Relaxed structures from a DFT study of Si on Al's site at the threading edge (a-type) dislocation in AlN (P63mc)

They can include metastable forms and reference structures, such as a clean host or a free molecule. Learned potentials proposed many of the starting structures, and made any amorphous part.

The defect in the dipole's cell (Al339N340Si, charge +1), relaxed in r2SCAN:
680
Lattice="26.4386 0 -0.0002 1.6211 26.9622 -0.0001 0 0 9.9566" pbc="T T T"
Al 18.113 19.36 0.003
Al 23.907 21.834 0.001
Al 20.266 21.945 0.036
N 8.986 9.06 1.819
N 22.207 16.232 1.838
N 20.98 19.167 1.845
N 18.911 0.208 1.902
N 22.179 0.172 1.9
N 25.466 0.248 1.899
N 2.352 0.407 1.897
N 15.612 0.352 1.902
N 12.288 0.547 1.901
N 5.684 0.58 1.899
N 8.987 0.649 1.901
N 20.564 2.832 1.895
N 23.801 2.84 1.894
N 0.63 2.93 1.895
N 17.318 2.909 1.897
N 3.946 3.093 1.897
N 14.025 3.068 1.899
N 7.312 3.296 1.901
N 10.67 3.284 1.901
N 19.005 5.527 1.891
N 22.187 5.488 1.89
N 25.376 5.528 1.891
N 2.16 5.647 1.895
N 15.799 5.643 1.897
N 5.454 5.859 1.904
N 12.521 5.852 1.905
N 8.983 6.245 1.93
N 20.662 8.196 1.881
N 23.726 8.192 1.881
N 17.617 8.293 1.882
N 26.779 8.284 1.881
N 3.336 8.469 1.878
N 14.63 8.475 1.879
N 11.758 8.748 1.855
N 6.211 8.752 1.854
N 22.2 10.893 1.872
N 19.217 10.964 1.874
N 25.181 10.952 1.874
N 1.684 11.138 1.876
N 16.28 11.155 1.877
N 4.591 11.377 1.87
N 13.376 11.386 1.871
N 7.487 11.623 1.855
N 10.483 11.625 1.856
N 20.728 13.617 1.864
N 23.682 13.615 1.862
N 17.823 13.837 1.875
N 26.581 13.812 1.872
N 3.057 14.033 1.875
N 14.909 14.056 1.876
N 5.986 14.243 1.87
N 8.984 14.316 1.867
N 11.981 14.251 1.87
N 19.359 16.504 1.87
N 25.084 16.521 1.894
N 1.526 16.689 1.873
N 16.45 16.732 1.88
N 4.466 16.888 1.877
N 13.5 16.905 1.878
N 7.469 16.988 1.875
N 10.496 16.993 1.876
N 23.599 18.959 1.851
N 26.251 19.254 1.904
N 18.102 19.391 1.884
N 2.821 19.511 1.88
N 15.115 19.549 1.886
N 5.886 19.63 1.882
N 12.062 19.649 1.884
N 8.976 19.677 1.883
N 23.875 21.792 1.913
N 20.375 21.874 1.919
N 27.285 22.001 1.9
N 17.017 22.102 1.906
N 4.139 22.197 1.894
N 7.367 22.301 1.892
N 10.569 22.32 1.892
N 13.773 22.252 1.897
N 22.153 24.467 1.909
N 25.474 24.514 1.904
N 18.828 24.599 1.909
N 2.377 24.693 1.899
N 15.503 24.8 1.903
N 5.692 24.864 1.896
N 12.224 24.932 1.899
N 8.966 24.954 1.897
Al 22.06 20.764 2.407
Al 18.927 2.021 2.476
Al 22.183 1.984 2.475
Al 25.45 2.054 2.474
Al 2.318 2.206 2.475
Al 15.643 2.161 2.476
Al 5.658 2.387 2.475
Al 12.317 2.358 2.476
Al 8.989 2.468 2.475
Al 20.586 4.633 2.476
Al 23.788 4.639 2.475
Al 0.573 4.727 2.476
Al 17.376 4.71 2.477
Al 3.846 4.884 2.478
Al 14.123 4.865 2.479
Al 7.21 5.091 2.497
Al 10.776 5.08 2.5
Al 19.106 7.324 2.478
Al 22.192 7.283 2.477
Al 25.283 7.323 2.478
Al 1.91 7.439 2.48
Al 16.052 7.438 2.481
Al 4.906 7.626 2.482
Al 13.066 7.623 2.482
Al 7.729 7.931 2.489
Al 10.24 7.927 2.488
Al 20.686 9.985 2.476
Al 23.706 9.979 2.477
Al 17.69 10.088 2.478
Al 26.709 10.075 2.477
Al 3.222 10.266 2.475
Al 14.747 10.276 2.476
Al 6.123 10.526 2.471
Al 11.848 10.527 2.471
Al 8.986 10.76 2.469
Al 19.217 12.745 2.475
Al 22.198 12.666 2.473
Al 25.182 12.727 2.477
Al 1.673 12.928 2.474
Al 16.296 12.954 2.474
Al 4.588 13.162 2.474
Al 13.385 13.176 2.474
Al 7.504 13.374 2.475
Al 10.468 13.376 2.475
Al 20.712 15.375 2.472
Al 23.68 15.364 2.474
Al 17.83 15.63 2.475
Al 26.608 15.583 2.482
Al 3.062 15.82 2.476
Al 14.92 15.85 2.476
Al 5.997 16.017 2.476
Al 11.975 16.025 2.477
Al 8.985 16.086 2.476
Al 22.21 17.952 2.459
Si 24.982 18.201 2.452
Al 19.458 18.293 2.466
Al 1.428 18.461 2.486
Al 16.551 18.525 2.481
Al 4.398 18.671 2.475
Al 13.557 18.69 2.478
Al 7.446 18.769 2.475
Al 10.512 18.775 2.476
Al 18.586 21.134 2.474
Al 25.679 21.068 2.456
Al 2.566 21.283 2.471
Al 15.337 21.326 2.476
Al 5.787 21.413 2.473
Al 12.148 21.433 2.475
Al 8.973 21.462 2.474
Al 23.821 23.622 2.465
Al 20.464 23.688 2.479
Al 27.192 23.808 2.47
Al 17.112 23.895 2.479
Al 4.077 23.987 2.473
Al 13.83 24.045 2.477
Al 7.349 24.092 2.474
Al 10.588 24.112 2.475
Al 22.16 26.296 2.475
Al 25.456 26.336 2.473
Al 18.856 26.415 2.477
Al 2.343 26.495 2.473
Al 15.533 26.605 2.476
Al 5.672 26.662 2.473
Al 12.238 26.737 2.475
Al 8.968 26.756 2.474
N 24.981 18.18 4.225
N 7.697 7.84 4.341
N 10.272 7.835 4.342
N 8.986 10.73 4.327
N 23.695 15.334 4.339
N 20.702 15.351 4.347
N 22.201 17.904 4.31
N 19.442 18.254 4.348
N 18.926 2.037 4.387
N 22.183 2.001 4.385
N 25.452 2.078 4.384
N 2.32 2.235 4.385
N 15.642 2.181 4.389
N 5.662 2.414 4.39
N 12.312 2.382 4.392
N 8.989 2.49 4.391
N 20.588 4.644 4.38
N 0.569 4.744 4.38
N 17.381 4.722 4.382
N 23.788 4.652 4.379
N 3.841 4.906 4.385
N 14.128 4.882 4.387
N 7.224 5.123 4.393
N 10.758 5.112 4.393
N 19.111 7.321 4.37
N 22.192 7.284 4.37
N 25.278 7.323 4.37
N 1.895 7.432 4.368
N 16.067 7.427 4.369
N 4.873 7.602 4.361
N 13.098 7.595 4.363
N 20.684 9.975 4.364
N 23.708 9.972 4.364
N 17.685 10.072 4.365
N 26.714 10.063 4.364
N 3.227 10.247 4.364
N 14.743 10.254 4.365
N 6.126 10.499 4.353
N 11.845 10.497 4.354
N 19.204 12.727 4.36
N 22.197 12.651 4.356
N 25.194 12.712 4.36
N 1.687 12.909 4.363
N 16.282 12.931 4.365
N 4.599 13.144 4.361
N 13.372 13.154 4.362
N 7.511 13.355 4.351
N 10.46 13.357 4.351
N 17.817 15.605 4.362
N 26.599 15.564 4.359
N 3.06 15.808 4.366
N 14.911 15.831 4.368
N 6 16.004 4.362
N 11.968 16.012 4.363
N 8.984 16.076 4.361
N 1.4 18.466 4.37
N 16.556 18.511 4.375
N 4.389 18.665 4.371
N 13.56 18.683 4.374
N 7.443 18.767 4.371
N 10.511 18.773 4.372
N 22.174 20.718 4.417
N 18.62 21.139 4.408
N 25.679 21.061 4.39
N 2.549 21.292 4.389
N 15.355 21.334 4.392
N 5.779 21.423 4.382
N 12.154 21.442 4.383
N 8.972 21.472 4.38
N 23.827 23.647 4.392
N 20.467 23.691 4.401
N 27.192 23.838 4.386
N 17.117 23.913 4.395
N 4.075 24.011 4.386
N 7.349 24.112 4.384
N 10.589 24.13 4.385
N 13.832 24.063 4.389
N 22.159 26.31 4.394
N 18.855 26.433 4.393
N 25.458 26.361 4.389
N 2.346 26.526 4.386
N 15.531 26.628 4.391
N 5.674 26.69 4.387
N 8.969 26.78 4.387
N 12.237 26.759 4.389
Al 5.442 5.868 4.938
Al 12.533 5.859 4.939
Al 8.983 6.301 4.86
Al 8.986 9 4.939
Al 23.468 19.032 4.933
Al 18.907 0.238 4.966
Al 22.181 0.203 4.965
Al 25.474 0.285 4.963
Al 2.359 0.443 4.962
Al 15.605 0.383 4.965
Al 5.688 0.608 4.961
Al 12.283 0.573 4.963
Al 8.986 0.672 4.961
Al 17.316 2.932 4.962
Al 20.564 2.854 4.963
Al 23.803 2.863 4.962
Al 0.633 2.958 4.96
Al 3.947 3.122 4.958
Al 14.023 3.094 4.96
Al 7.313 3.324 4.952
Al 10.668 3.312 4.953
Al 19.008 5.536 4.96
Al 22.187 5.498 4.961
Al 25.373 5.539 4.959
Al 2.151 5.658 4.955
Al 15.808 5.652 4.956
Al 20.661 8.191 4.963
Al 23.726 8.187 4.963
Al 17.619 8.283 4.964
Al 26.777 8.275 4.963
Al 3.332 8.451 4.963
Al 14.636 8.456 4.963
Al 6.216 8.715 4.954
Al 11.755 8.711 4.954
Al 19.207 10.946 4.965
Al 22.196 10.875 4.965
Al 25.189 10.931 4.965
Al 1.699 11.112 4.964
Al 16.268 11.132 4.963
Al 4.606 11.351 4.962
Al 13.364 11.36 4.962
Al 7.501 11.593 4.959
Al 10.472 11.594 4.959
Al 20.715 13.593 4.965
Al 23.681 13.576 4.967
Al 17.803 13.807 4.963
Al 26.604 13.769 4.968
Al 3.078 14.008 4.965
Al 14.892 14.03 4.964
Al 6.004 14.22 4.964
Al 11.967 14.228 4.964
Al 8.986 14.299 4.962
Al 22.2 16.2 4.963
Al 25.07 16.396 4.95
Al 19.341 16.462 4.962
Al 1.534 16.667 4.975
Al 16.438 16.706 4.969
Al 4.476 16.87 4.968
Al 13.491 16.887 4.969
Al 7.474 16.977 4.966
Al 10.493 16.982 4.966
Al 20.961 19.057 4.996
Al 26.282 19.315 4.956
Al 18.113 19.359 4.981
Al 2.827 19.505 4.976
Al 15.12 19.538 4.975
Al 5.887 19.63 4.969
Al 12.064 19.646 4.97
Al 8.977 19.678 4.968
Al 20.328 21.915 5.024
Al 23.926 21.862 4.992
Al 17.012 22.121 4.98
Al 27.307 22.057 4.973
Al 4.145 22.221 4.969
Al 7.369 22.317 4.967
Al 10.57 22.333 4.967
Al 13.773 22.266 4.971
Al 22.155 24.499 4.973
Al 18.817 24.632 4.975
Al 25.486 24.561 4.967
Al 2.388 24.735 4.965
Al 15.496 24.826 4.969
Al 5.698 24.893 4.965
Al 8.969 24.976 4.964
Al 12.221 24.953 4.966
N 11.758 8.748 6.833
N 6.211 8.752 6.832
N 8.986 9.06 6.797
N 4.591 11.377 6.848
N 13.376 11.386 6.849
N 7.488 11.623 6.834
N 10.482 11.624 6.834
N 20.726 13.615 6.842
N 23.676 13.602 6.842
N 5.987 14.243 6.848
N 8.984 14.316 6.846
N 11.98 14.25 6.848
N 22.206 16.227 6.818
N 25.066 16.446 6.822
N 19.35 16.494 6.848
N 20.937 19.145 6.85
N 23.513 19.09 6.779
N 26.306 19.332 6.828
N 18.912 0.209 6.88
N 22.179 0.175 6.879
N 25.468 0.252 6.877
N 2.354 0.41 6.875
N 15.613 0.352 6.88
N 12.289 0.546 6.88
N 5.684 0.581 6.877
N 8.987 0.649 6.879
N 20.564 2.833 6.873
N 23.801 2.841 6.873
N 0.631 2.932 6.873
N 17.318 2.909 6.875
N 3.947 3.094 6.875
N 14.025 3.068 6.878
N 7.312 3.296 6.879
N 10.67 3.284 6.88
N 19.004 5.526 6.87
N 22.186 5.488 6.868
N 25.376 5.528 6.869
N 2.16 5.647 6.874
N 15.799 5.643 6.875
N 5.455 5.86 6.882
N 12.521 5.851 6.883
N 8.983 6.245 6.908
N 20.661 8.195 6.859
N 23.726 8.191 6.859
N 17.617 8.293 6.86
N 26.779 8.284 6.859
N 3.337 8.468 6.856
N 14.63 8.474 6.857
N 22.198 10.889 6.85
N 25.182 10.948 6.852
N 19.216 10.963 6.852
N 1.686 11.135 6.854
N 16.279 11.154 6.855
N 17.819 13.833 6.853
N 26.587 13.801 6.854
N 3.058 14.034 6.853
N 14.908 14.055 6.854
N 1.52 16.694 6.86
N 16.446 16.731 6.858
N 4.465 16.887 6.855
N 13.498 16.904 6.856
N 7.469 16.988 6.854
N 10.495 16.993 6.854
N 18.09 19.386 6.862
N 2.837 19.514 6.862
N 15.11 19.549 6.864
N 5.89 19.63 6.86
N 12.061 19.649 6.862
N 8.977 19.677 6.861
N 23.924 21.821 6.888
N 20.379 21.864 6.905
N 27.305 22.031 6.879
N 17.02 22.099 6.886
N 4.144 22.201 6.872
N 7.368 22.301 6.87
N 10.569 22.32 6.871
N 13.774 22.252 6.875
N 22.158 24.468 6.889
N 25.48 24.527 6.884
N 18.831 24.598 6.889
N 2.382 24.702 6.876
N 15.504 24.799 6.881
N 5.694 24.866 6.874
N 12.224 24.932 6.877
N 8.967 24.954 6.875
Al 6.123 10.526 7.45
Al 11.848 10.526 7.45
Al 8.986 10.759 7.448
Al 20.71 15.375 7.45
Al 23.687 15.357 7.448
Al 22.212 17.955 7.419
Al 24.976 18.217 7.427
Al 22.235 20.651 7.354
Al 18.607 21.131 7.436
Al 25.716 21.066 7.429
Al 2.571 21.287 7.447
Al 20.469 23.669 7.449
Al 18.927 2.021 7.454
Al 22.182 1.985 7.453
Al 25.451 2.057 7.453
Al 2.319 2.208 7.453
Al 15.643 2.16 7.454
Al 5.658 2.387 7.453
Al 12.317 2.358 7.454
Al 8.989 2.468 7.454
Al 20.586 4.633 7.454
Al 23.788 4.639 7.454
Al 0.573 4.727 7.455
Al 17.376 4.71 7.455
Al 3.846 4.885 7.457
Al 14.123 4.865 7.457
Al 7.211 5.092 7.475
Al 10.776 5.08 7.478
Al 19.105 7.323 7.457
Al 22.191 7.283 7.455
Al 25.283 7.322 7.456
Al 1.91 7.439 7.459
Al 16.052 7.438 7.459
Al 4.906 7.626 7.46
Al 13.066 7.622 7.461
Al 7.729 7.931 7.467
Al 10.24 7.927 7.467
Al 20.685 9.983 7.455
Al 23.706 9.977 7.455
Al 17.689 10.087 7.456
Al 26.71 10.075 7.456
Al 3.223 10.265 7.454
Al 14.746 10.275 7.454
Al 19.215 12.744 7.453
Al 22.195 12.661 7.452
Al 25.182 12.723 7.454
Al 1.676 12.926 7.454
Al 16.294 12.951 7.453
Al 4.588 13.163 7.452
Al 13.384 13.175 7.452
Al 7.504 13.374 7.453
Al 10.468 13.376 7.453
Al 17.825 15.625 7.453
Al 26.586 15.584 7.45
Al 3.056 15.823 7.454
Al 14.917 15.849 7.455
Al 5.996 16.016 7.454
Al 11.974 16.025 7.455
Al 8.985 16.086 7.454
Al 19.438 18.279 7.454
Al 1.413 18.486 7.451
Al 16.544 18.525 7.458
Al 4.401 18.67 7.455
Al 13.555 18.69 7.456
Al 7.447 18.769 7.453
Al 10.511 18.774 7.454
Al 15.34 21.326 7.452
Al 5.788 21.413 7.45
Al 12.148 21.433 7.453
Al 8.973 21.462 7.452
Al 23.83 23.63 7.45
Al 27.198 23.822 7.451
Al 17.115 23.893 7.455
Al 4.079 23.99 7.451
Al 13.83 24.045 7.454
Al 7.35 24.092 7.452
Al 10.588 24.112 7.453
Al 22.16 26.296 7.453
Al 25.458 26.342 7.452
Al 18.857 26.414 7.453
Al 2.346 26.5 7.452
Al 15.534 26.604 7.454
Al 5.673 26.663 7.452
Al 12.239 26.737 7.453
Al 8.968 26.757 7.452
N 19.111 7.321 9.349
N 22.192 7.284 9.349
N 25.278 7.323 9.348
N 1.895 7.432 9.346
N 16.067 7.427 9.347
N 4.873 7.602 9.34
N 13.098 7.595 9.341
N 7.697 7.84 9.319
N 10.272 7.835 9.32
N 20.684 9.975 9.343
N 23.708 9.971 9.342
N 17.685 10.072 9.344
N 26.714 10.063 9.343
N 3.227 10.247 9.342
N 14.743 10.254 9.344
N 6.126 10.499 9.331
N 11.845 10.497 9.332
N 8.986 10.73 9.306
N 19.204 12.726 9.338
N 22.198 12.651 9.336
N 25.195 12.71 9.338
N 1.687 12.91 9.343
N 16.282 12.931 9.344
N 4.599 13.144 9.34
N 13.372 13.154 9.341
N 7.511 13.355 9.329
N 10.46 13.357 9.33
N 20.701 15.348 9.325
N 23.704 15.336 9.331
N 17.818 15.605 9.342
N 26.591 15.569 9.343
N 3.06 15.808 9.344
N 14.911 15.831 9.346
N 6 16.004 9.341
N 11.968 16.012 9.342
N 8.984 16.076 9.34
N 22.209 17.893 9.28
N 24.983 18.182 9.296
N 19.443 18.255 9.337
N 7.444 18.767 9.35
N 18.926 2.037 9.365
N 22.183 2 9.364
N 25.452 2.077 9.363
N 2.32 2.235 9.364
N 15.641 2.183 9.367
N 5.662 2.414 9.369
N 12.312 2.382 9.37
N 8.989 2.491 9.37
N 20.588 4.644 9.358
N 0.569 4.744 9.359
N 17.381 4.722 9.36
N 23.788 4.652 9.357
N 3.841 4.906 9.363
N 14.127 4.883 9.365
N 7.224 5.123 9.371
N 10.758 5.112 9.372
N 1.4 18.475 9.351
N 16.556 18.512 9.354
N 4.392 18.665 9.352
N 13.56 18.683 9.353
N 10.512 18.772 9.35
N 22.296 20.661 9.396
N 18.612 21.14 9.383
N 25.7 21.059 9.386
N 2.554 21.296 9.367
N 15.352 21.334 9.37
N 5.78 21.424 9.361
N 12.154 21.442 9.362
N 8.972 21.472 9.359
N 23.826 23.638 9.377
N 20.461 23.699 9.379
N 27.193 23.839 9.37
N 17.115 23.915 9.373
N 4.076 24.012 9.365
N 7.349 24.112 9.363
N 10.589 24.13 9.363
N 13.832 24.063 9.367
N 22.159 26.308 9.372
N 18.853 26.438 9.37
N 25.457 26.358 9.369
N 2.347 26.526 9.366
N 15.531 26.629 9.369
N 5.675 26.691 9.366
N 8.969 26.78 9.366
N 12.237 26.759 9.367
Al 8.983 6.301 9.838
Al 18.908 0.238 9.944
Al 22.181 0.201 9.943
Al 25.473 0.283 9.941
Al 2.359 0.443 9.941
Al 15.604 0.385 9.943
Al 5.688 0.608 9.939
Al 12.283 0.574 9.941
Al 8.986 0.672 9.939
Al 17.316 2.933 9.94
Al 20.564 2.854 9.941
Al 23.803 2.863 9.94
Al 0.632 2.958 9.939
Al 3.947 3.122 9.937
Al 14.023 3.094 9.938
Al 7.313 3.324 9.931
Al 10.668 3.312 9.931
Al 19.008 5.536 9.938
Al 22.187 5.498 9.939
Al 25.373 5.539 9.937
Al 2.151 5.658 9.933
Al 15.808 5.652 9.934
Al 5.442 5.868 9.916
Al 12.533 5.859 9.917
Al 20.661 8.191 9.941
Al 23.726 8.187 9.941
Al 17.618 8.283 9.942
Al 26.777 8.275 9.941
Al 3.332 8.451 9.941
Al 14.636 8.456 9.942
Al 6.216 8.715 9.932
Al 11.755 8.711 9.932
Al 8.986 9 9.918
Al 19.207 10.946 9.943
Al 22.196 10.874 9.943
Al 25.189 10.931 9.943
Al 1.698 11.112 9.942
Al 16.268 11.132 9.942
Al 4.606 11.352 9.94
Al 13.364 11.36 9.94
Al 7.501 11.593 9.937
Al 10.472 11.594 9.937
Al 20.715 13.592 9.943
Al 23.683 13.577 9.942
Al 17.804 13.808 9.942
Al 26.602 13.774 9.939
Al 3.077 14.009 9.942
Al 14.892 14.03 9.943
Al 6.004 14.22 9.942
Al 11.967 14.228 9.942
Al 8.986 14.299 9.94
Al 22.2 16.197 9.936
Al 25.071 16.426 9.925
Al 19.344 16.462 9.942
Al 1.533 16.671 9.941
Al 16.438 16.707 9.947
Al 4.476 16.87 9.946
Al 13.491 16.887 9.947
Al 7.474 16.977 9.944
Al 10.493 16.982 9.945
Al 23.478 19.006 9.941
Al 20.98 19.066 9.935
Al 26.274 19.304 9.934
Al 2.828 19.508 9.947
Al 5.889 19.63 9.947
Al 12.064 19.646 9.949
Al 8.978 19.678 9.946
Al 27.306 22.053 9.945
Al 4.145 22.222 9.946
Al 7.37 22.317 9.945
Al 10.57 22.333 9.945
Al 13.772 22.266 9.948
Al 22.156 24.497 9.949
Al 18.81 24.641 9.949
Al 25.483 24.555 9.944
Al 2.388 24.734 9.944
Al 15.495 24.828 9.947
Al 5.698 24.893 9.943
Al 8.969 24.976 9.943
Al 12.221 24.954 9.944
Al 15.119 19.538 9.954
Al 17.003 22.124 9.955
